Crystal record: Hf4Nb4InGa (Cmmm)

Hf4Nb4InGa was built from Hf2Nb2In (I4/mmm; itself a constructed crystal) by replacing 50% of the In by Zn in an ordered pattern, then replacing Zn by Ga.

Method
Structure relaxed by r2SCAN in our DFT code. Relaxed separately: the hybrid HSE06 (our DFT code), PBEsol (our DFT code) and the machine-learned potential PET-OMat-S.

Computing times, on virtual CPUs of a shared AMD EPYC server
Method | k-points | One run
r2SCAN (our DFT code) | 7×7×7 | 2.5 min on 1 CPU
PBEsol (our DFT code) | 7×7×7 | 83 s on 1 CPU
mBEEF (VASP) | 7×7×7 | not given
HSE06 (our DFT code) | 7×7×7 | 71 s on 16 CPUs
PET-OMat-S | n/a | under 1 s on 1 CPU
One run is the wall time to compute the 10-atom cell from scratch, at fixed geometry with those k-points, plus any analysis of its bands, orbitals and charges, which differs between methods.

HSE06 tends to make a metal's bands too wide and its moments too large, so a GGA is often nearer to measurement. The density of states is a broadened average over interpolated bands, and can be 20% or more from the value at the Fermi level itself.

Structure
The crystal is orthorhombic (Cmmm). Its primitive cell in fractional coordinates:
a, b, c = 4.832, 4.831, 8.73 Å; α, β, γ = 90°, 106.07°, 90°
Nb 0.7947 0 0.5893
Nb 0.295 0.5 0.5901
Nb 0.705 0.5 0.4099
Nb 0.2053 0 0.4107
Ga 0 0 0
In 0.5 0.5 0
Hf 0.604 0 0.2081
Hf 0.1038 0.5 0.2076
Hf 0.8962 0.5 0.7924
Hf 0.396 0 0.7919

Stability
At 0 K, r2SCAN finds no imaginary vibration at the zone centre.

Properties
Property | r2SCAN | HSE06 | PBEsol | PET-OMat-S
Formation energy (eV/atom) | −0.180 | −0.172 | −0.166 | −0.160
Volume per atom (Å³) | 19.58 | 19.66 | 19.06 | 19.87
Bulk modulus (GPa) | n/a | n/a | 135 | 122
Density of states at E_F (states/eV per atom) | 0.87 | 0.73 | 0.91 | n/a
Shear modulus (GPa) | n/a | n/a | 49 | 45
Debye temperature from elasticity (K) | n/a | n/a | 264 | 255
Highest phonon at Γ (cm⁻¹) | 224 | n/a | 223 | 218

It has no band gap in r2SCAN, and the states at the Fermi level are mainly Nb d and Hf d. It has none in HSE06 either.